Relaxed structures from a DFT study of amorphous W5Si3; melt-quenched

They can include metastable forms, forms that only their symmetry keeps from distorting, and reference structures, such as a clean host or a free molecule. Many lattices were held, and may come from another functional. Learned potentials proposed many of the starting structures, and made any amorphous part.

A cell of the glass (54 Si and 90 W atoms), relaxed in PBEsol with its volume free:
144
Lattice="12.8583 0 0 0 12.8583 0 0 0 12.8583" pbc="T T T"
Si 7.323 2.289 0.036
W 9.923 8.608 0.107
W 2.499 0.332 0.189
Si 2.188 5.599 0.202
Si 2.741 8.772 0.211
W 11.416 3.514 0.279
W 10.652 0.88 0.399
W 5.633 12.498 0.371
W 11.2 10.837 0.594
Si 0.373 1.805 0.813
W 5.88 6.712 0.845
W 2.922 3.127 0.916
W 11.368 6.517 0.886
W 5.355 9.564 1.215
W 8.049 10.885 1.221
Si 5.36 4.086 1.263
Si 7.736 8.392 1.498
W 1.385 10.498 1.454
W 1.189 7.347 1.614
Si 11.983 8.791 1.724
Si 7.676 5.269 1.833
W 7.947 0.619 1.915
Si 9.6 2.688 1.878
W 0.576 4.592 2.018
Si 3.633 11.904 1.989
W 0.031 12.645 2.183
W 5.054 1.447 2.294
Si 3.548 7.959 2.347
W 3.485 5.538 2.398
Si 10.207 12.303 2.363
Si 2.326 1.134 2.549
Si 10.88 4.763 2.508
W 9.382 6.928 2.687
W 7.164 2.982 2.784
W 6.043 11.83 2.867
W 11.918 2.246 2.975
Si 3.375 3.198 3.333
Si 7.034 9.693 3.377
W 11.871 10.485 3.465
Si 5.564 4.879 3.588
W 11.99 7.03 3.608
W 5.882 7.525 3.565
W 4.065 10.016 3.575
Si 9.744 9.169 3.839
Si 1.718 11.278 3.919
W 1.393 8.754 4.011
W 8.866 4.749 4.149
W 9.494 1.726 4.177
W 1.417 5.835 4.237
W 8.667 11.547 4.171
Si 0.989 3.313 4.29
W 3.941 12.852 4.355
W 1.053 0.72 4.612
W 11.377 12.713 4.591
W 6.94 0.582 4.676
W 5.243 2.491 4.862
W 11.44 4.616 4.915
Si 7.847 6.915 4.978
W 3.578 7.435 4.978
Si 5.751 10.998 5.311
W 3.536 4.555 5.388
Si 12.099 8.964 5.428
W 7.624 3.014 5.738
W 7.803 9.321 5.748
W 10.105 7.445 5.763
W 12.086 2.132 5.87
W 6.198 5.326 5.909
W 3.315 10.232 6.007
W 2.918 2.132 6.102
W 10.345 10.631 6.096
W 12.644 6.687 6.278
Si 5.673 7.868 6.274
W 0.531 10.999 6.265
Si 9.969 3.064 6.429
Si 2.446 12.556 6.403
W 9.377 0.618 6.531
W 0.723 4.156 6.671
W 4.927 0.064 6.842
W 8.987 5.264 6.783
Si 2.233 6.223 6.789
Si 1.344 8.649 6.783
Si 11.81 12.752 7.02
W 7.643 11.585 7.114
Si 7.029 1.188 7.377
W 5.333 3.04 7.455
Si 4.445 5.693 7.582
W 5.535 9.944 7.683
W 0.971 1.299 7.815
W 7.74 7.311 7.773
Si 9.151 9.362 7.891
W 3.484 8.181 7.982
W 11.774 8.982 8.022
W 11.319 4.347 8.074
W 2.75 3.81 8.19
Si 10.576 6.806 8.243
Si 6.902 4.966 8.363
Si 10.179 11.678 8.442
W 8.475 2.9 8.501
W 2.973 11.515 8.593
Si 3.604 1.376 8.704
W 10.973 1.588 8.714
W 0.707 6.157 8.742
W 12.727 11.793 9.136
Si 5.748 12.081 9.092
W 1.347 9.381 9.301
Si 8.455 0.573 9.438
Si 6.451 8.603 9.537
W 0.473 3.39 9.62
W 8.042 10.934 9.646
W 9.097 5.341 9.74
W 4.923 4.074 9.796
Si 4.408 6.653 9.774
Si 12.448 7.788 10.222
W 9.158 8.251 10.158
W 4.144 9.89 10.169
W 1.445 0.744 10.301
Si 2.375 5.048 10.344
W 6.176 1.632 10.589
Si 11.158 4.242 10.609
W 6.702 6.359 10.603
W 11.312 10.001 10.613
Si 7.247 3.922 10.799
W 10.473 12.567 10.792
W 4.029 12.718 10.853
W 3.071 2.632 11.008
W 2.315 7.48 10.956
Si 1.787 11.086 10.999
Si 11.965 1.746 11.135
W 9.339 2.437 11.08
Si 6.224 11.209 11.313
Si 10.59 6.568 11.369
W 0.069 5.803 11.703
Si 9.09 10.614 11.833
Si 4.692 7.917 11.888
W 7.04 8.942 11.921
W 8.148 0.082 12.048
W 4.355 5.308 12.101
Si 0.993 3.568 12.19
W 0.003 12.329 12.163
W 0.264 9.045 12.276
Si 4.73 1.848 12.607
W 8.39 6.567 12.614
Si 3.751 10.9 12.591
Si 9.107 4.28 12.732

A cell of the glass (54 Si and 90 W atoms), relaxed in PBEsol with its volume free:
144
Lattice="12.8677 0 0 0 12.8677 0 0 0 12.8677" pbc="T T T"
W 8.645 1.098 0.024
Si 9.366 9.154 0.095
W 1.24 10.009 0.076
W 10.505 5.106 0.309
Si 4.817 9.976 0.275
W 2.341 3.678 0.73
W 5.116 3.729 0.702
W 8.243 6.998 0.713
W 2.99 8.077 0.77
W 7.883 3.872 0.883
Si 12.725 4.243 1.047
Si 5.724 7.545 0.981
W 11.806 9.221 1.037
Si 12.139 11.787 0.954
W 9.783 11.347 1.131
Si 12.866 1.71 1.218
W 0.25 6.99 1.197
W 7.322 10.186 1.208
W 3.837 1.419 1.309
W 1.502 12.432 1.56
W 5.461 12.042 1.738
Si 10.56 7.198 1.762
Si 3.588 5.686 1.931
Si 7.995 12.73 2.054
W 6.472 1.975 2.182
Si 10.135 3.366 2.213
W 10.609 0.857 2.295
W 3.34 10.239 2.338
W 6.127 5.369 2.533
Si 0.932 9.836 2.584
W 8.922 5.505 2.722
W 1.358 4.862 3.018
W 7.3 8.154 3.042
W 9.664 9.374 2.982
W 1.854 1.927 3.063
W 11.602 5.365 3.18
W 4.631 7.725 3.239
W 11.768 11.028 3.284
Si 3.289 12.557 3.266
W 3.963 3.537 3.421
W 1.995 7.655 3.426
Si 5.696 10.182 3.418
W 12.255 2.792 3.488
Si 12.838 0.358 3.554
W 12.099 8.117 3.624
W 8.499 2.173 3.697
Si 4.888 1.238 3.961
W 9.431 12.246 4.224
W 6.844 12.487 4.17
Si 6.339 3.425 4.329
Si 3.104 5.753 4.609
Si 7.628 5.893 4.645
W 9.845 7.225 4.705
Si 7.995 9.941 4.776
Si 10.599 1.579 4.988
W 9.691 4.35 5.107
W 0.809 9.517 5.239
Si 2.311 11.473 5.22
W 5.345 5.514 5.342
Si 6.075 7.998 5.292
W 3.947 9.5 5.332
W 1.758 3.671 5.363
W 2.908 1.074 5.498
W 0.688 6.275 5.501
W 10.548 10.167 5.569
Si 12.51 11.921 5.578
Si 12.159 4.171 5.652
W 0.054 1.592 5.921
Si 5.8 11.057 5.902
Si 8.412 1.108 6.102
Si 11.808 8.116 6.19
W 5.803 0.693 6.302
W 4.424 3.151 6.323
Si 2.575 7.732 6.28
W 7.413 3.38 6.566
W 8.163 11.576 6.708
W 7.586 6.597 6.995
Si 9.355 8.355 6.992
Si 3.875 11.934 6.958
W 10.673 12.861 7.133
W 11.114 5.989 7.161
W 10.614 2.84 7.303
W 2.891 5.476 7.287
W 6.851 9.312 7.31
Si 1.832 2.443 7.532
W 4.864 7.472 7.499
W 2.447 9.926 7.547
W 12.462 10.338 7.602
W 1.251 12.534 7.593
Si 9.142 4.77 7.725
Si 5.657 4.951 7.704
W 0.646 7.706 7.989
W 0.347 4.541 8.121
W 3.791 1.192 8.266
Si 6.184 2.015 8.362
W 9.839 10.222 8.606
W 6.062 12.267 8.639
W 12.512 1.849 8.675
Si 8.41 2.743 8.849
Si 3.686 3.6 8.791
Si 8.777 12.561 8.92
W 9.544 6.964 9.124
W 2.939 8.057 9.274
W 3.495 11.427 9.438
W 7.467 5.067 9.483
Si 11.727 8.823 9.527
W 5.186 9.487 9.46
Si 12.041 6.418 9.572
Si 6.686 7.442 9.583
Si 7.482 10.329 9.556
W 11.706 12.239 9.588
W 4.57 5.728 9.745
Si 1.797 5.91 9.737
W 10.626 4.336 9.92
W 1 10.417 9.888
W 1.738 0.634 10.03
W 10.142 1.494 10.013
Si 1.362 3.275 10.24
Si 4.604 0.531 10.527
W 7.257 1.025 10.513
Si 9.217 8.906 10.622
Si 6.036 3.402 11.031
Si 12.477 1.757 11.148
W 3.648 2.688 11.123
W 0.718 7.978 11.214
Si 3.066 9.67 11.292
W 8.83 11.537 11.315
W 8.542 3.403 11.361
Si 8.888 5.939 11.372
W 5.977 11.495 11.427
W 12.819 4.969 11.454
W 4.519 7.625 11.591
W 11.355 10.283 11.563
W 10.952 7.368 11.793
W 6.874 8.942 11.785
W 0.504 12.244 11.771
Si 3.92 5.083 12.005
Si 10.865 0.011 12.059
W 6.442 5.755 12.099
W 3.411 12.044 12.431
Si 1.925 6.089 12.469
Si 1.941 1.372 12.552
Si 5.901 0.955 12.712
W 10.83 2.572 12.712

A cell of the glass (54 Si and 90 W atoms), relaxed in PBEsol with its volume free:
144
Lattice="12.8669 0 0 0 12.8669 0 0 0 12.8669" pbc="T T T"
Si 0.169 2.183 0.01
W 2.735 3.01 0.031
W 5.057 6.574 0.001
Si 0.907 11.936 0.009
Si 7.259 0.377 0.204
Si 9.989 12.121 0.312
W 4.931 1.503 0.434
W 12.274 7.156 0.409
W 10.489 9.41 0.427
W 7.245 8.73 0.504
W 10.477 2.061 0.632
W 9.375 7.029 0.634
W 5.697 11.196 0.602
W 7.805 2.709 0.82
W 0.28 9.708 0.898
Si 9.621 4.513 0.993
Si 0.804 5.125 1.277
W 2.03 1.023 1.449
W 3.224 5.328 1.489
W 12.09 0.219 1.57
W 5.535 3.895 1.553
Si 7.052 6.294 1.573
W 2.863 10.059 1.559
Si 3.751 7.746 1.901
Si 3.903 12.357 1.976
Si 7.906 10.813 2.059
Si 6.215 0.116 2.345
W 12.588 3.038 2.424
W 8.781 0.474 2.454
W 11.441 5.626 2.459
Si 1.02 11.733 2.479
Si 2.435 3.18 2.563
W 1.24 7.339 2.578
Si 11.641 8.431 2.611
W 10.532 11.161 2.611
Si 9.072 6.119 2.986
Si 6.605 8.481 3.018
W 9.132 8.809 3.022
W 9.485 3.365 3.091
W 5.403 10.675 3.184
Si 6.978 2.297 3.307
W 5.267 6.36 3.348
W 4.296 1.521 3.416
W 10.954 1.261 3.653
W 0.901 9.703 3.792
Si 4.589 3.968 3.901
W 7.145 4.638 4.128
W 3.409 8.766 4.064
W 2.933 11.668 4.156
Si 0.391 5.621 4.281
W 2.937 6.034 4.541
W 12.533 12.236 4.595
W 6.88 0.051 4.693
W 10.922 7.039 4.721
Si 7.416 10.371 4.697
W 11.425 9.769 4.812
W 1.887 3.526 4.946
W 11.606 3.886 4.925
W 7.807 7.074 4.93
W 9.473 12.126 4.942
Si 2.207 0.929 5.067
Si 0.059 1.856 5.075
Si 9.435 4.953 5.164
W 8.758 2.336 5.278
Si 5.298 8.009 5.379
W 0.788 7.873 5.551
Si 4.624 0.355 5.697
W 5.956 2.665 5.792
W 4.935 10.532 5.811
W 9.307 9.235 5.944
Si 2.456 9.972 5.976
Si 3.98 4.228 6.17
W 10.909 1.346 6.547
Si 1.545 5.599 6.574
W 5.631 5.955 6.593
Si 11.088 11.608 6.736
Si 9.472 6.853 6.816
W 7.819 4.611 6.998
W 11.984 5.891 6.996
W 3.072 7.732 7.017
Si 11.55 8.457 7.017
W 7.045 8.958 6.954
W 0.338 10.383 6.99
W 0.341 0.275 7.105
W 8.31 0.47 7.071
W 3.25 2.106 7.108
Si 6.598 11.584 7.218
W 2.77 12.225 7.15
Si 10.627 3.78 7.287
W 0.545 3.383 7.441
W 8.92 10.957 8.003
Si 7.161 2.399 8.087
W 5.393 0.677 8.438
Si 7.367 6.845 8.415
W 5.089 3.694 8.461
Si 3.847 5.934 8.52
W 3.227 10.066 8.515
W 5.168 8.306 8.583
Si 1.245 8.609 8.689
Si 1.848 1.291 8.853
Si 2.633 3.838 8.896
W 9.624 5.644 8.927
W 9.403 8.452 8.911
W 1.347 6.032 8.993
Si 11.379 10.215 8.956
W 10.558 12.802 8.977
W 9.413 2.504 9.062
Si 11.806 7.175 9.127
W 12.335 1.701 9.22
Si 7.12 9.922 9.317
Si 7.877 0.001 9.512
W 0.672 11.614 9.498
W 7.342 4.483 9.605
W 11.761 4.504 9.667
Si 3.397 12.291 9.777
W 3.84 1.997 10.349
Si 5.329 5.93 10.373
W 3.296 7.788 10.393
W 4.933 10.384 10.564
W 6.734 2.379 10.791
W 1.06 3.494 10.785
W 9.713 11.045 10.845
W 7.745 6.666 11.015
W 0.331 8.351 10.968
W 5.831 12.814 10.994
Si 11.048 2.51 11.075
Si 5.914 8.234 11.105
W 1.505 0.812 11.181
W 10.672 6.712 11.224
W 9.257 4.197 11.436
W 3.038 5.235 11.37
Si 0.549 5.883 11.381
Si 9.004 8.735 11.432
W 2.187 10.263 11.4
W 9.02 1.014 11.481
Si 12.117 10.55 11.512
W 11.797 0.174 11.552
Si 7.369 10.77 11.655
Si 4.939 3.716 11.926
Si 7.005 4.727 12.43
W 3.468 12.341 12.371
W 11.801 4.416 12.612
Si 4.336 9.111 12.68
W 2.148 7.586 12.773
